Relaxed structures: P21/m Ta2Se3(10-1) on R-3m BaSiF6(10-10)

3 cells of Ta2Se3(10-1) on 2 of BaSiF6(10-10), with [010] along [1-213]; the film is strained by +0.9% and −3.4% in the plane and +0.9% along its normal. The learned potential PET-MAD placed the film on the substrate, for up to three pairs of terminations. DFT then relaxed up to 6 Å on each side of the interface, with the rest of the substrate held and the rest of the film rigid, and the same atoms of each slab alone.

The strained slab of P21/m Ta2Se3(10-1) alone (36 Se and 24 Ta atoms), relaxed in r2SCAN+rVV10:
60
Lattice="6.9385 7.1311 0 -6.9385 7.1311 0 0 0 23.04" pbc="T T F"
Se -0.81 1.784 6.631
Se 1.503 4.161 6.631
Se 3.816 6.538 6.631
Se -1.858 5.287 6.725
Se 0.455 7.664 6.725
Se 2.768 10.041 6.725
Se -4.504 7.927 7.149
Se -2.191 10.304 7.149
Se 0.122 12.681 7.149
Ta -4.311 5.408 7.641
Ta -1.998 7.785 7.641
Ta 0.315 10.162 7.641
Ta -2.084 3.126 8.381
Ta 0.229 5.503 8.381
Ta 2.542 7.88 8.381
Ta 0.785 2.545 8.517
Ta 3.098 4.922 8.517
Ta 5.411 7.299 8.517
Ta -3.908 7.355 9.664
Ta -1.595 9.732 9.664
Ta 0.718 12.109 9.664
Se -3.682 4.809 10.011
Se -1.369 7.186 10.011
Se 0.943 9.563 10.011
Se -0.511 3.909 10.216
Se 1.802 6.286 10.216
Se 4.115 8.663 10.216
Se -6.469 7.58 10.333
Se -4.156 9.957 10.333
Se -1.843 12.334 10.333
Se -3.819 7.22 12.68
Se -1.506 9.597 12.68
Se 0.807 11.974 12.68
Se -2.863 3.779 12.79
Se -0.55 6.156 12.79
Se 1.763 8.533 12.79
Se 0.321 2.875 13.035
Se 2.634 5.252 13.035
Se 4.947 7.629 13.035
Ta -6.382 7.451 13.336
Ta -4.069 9.828 13.336
Ta -1.756 12.205 13.336
Ta -4.151 5.162 14.474
Ta -1.838 7.539 14.474
Ta 0.474 9.916 14.474
Ta -1.271 4.532 14.606
Ta 1.042 6.909 14.606
Ta 3.354 9.286 14.606
Ta 0.983 2.249 15.381
Ta 3.296 4.626 15.381
Ta 5.609 7.003 15.381
Se -5.781 6.878 15.868
Se -3.468 9.255 15.868
Se -1.155 11.632 15.868
Se -1.492 2.382 16.232
Se 0.821 4.76 16.232
Se 3.134 7.136 16.232
Se -2.546 5.916 16.333
Se -0.233 8.293 16.333
Se 2.079 10.67 16.333
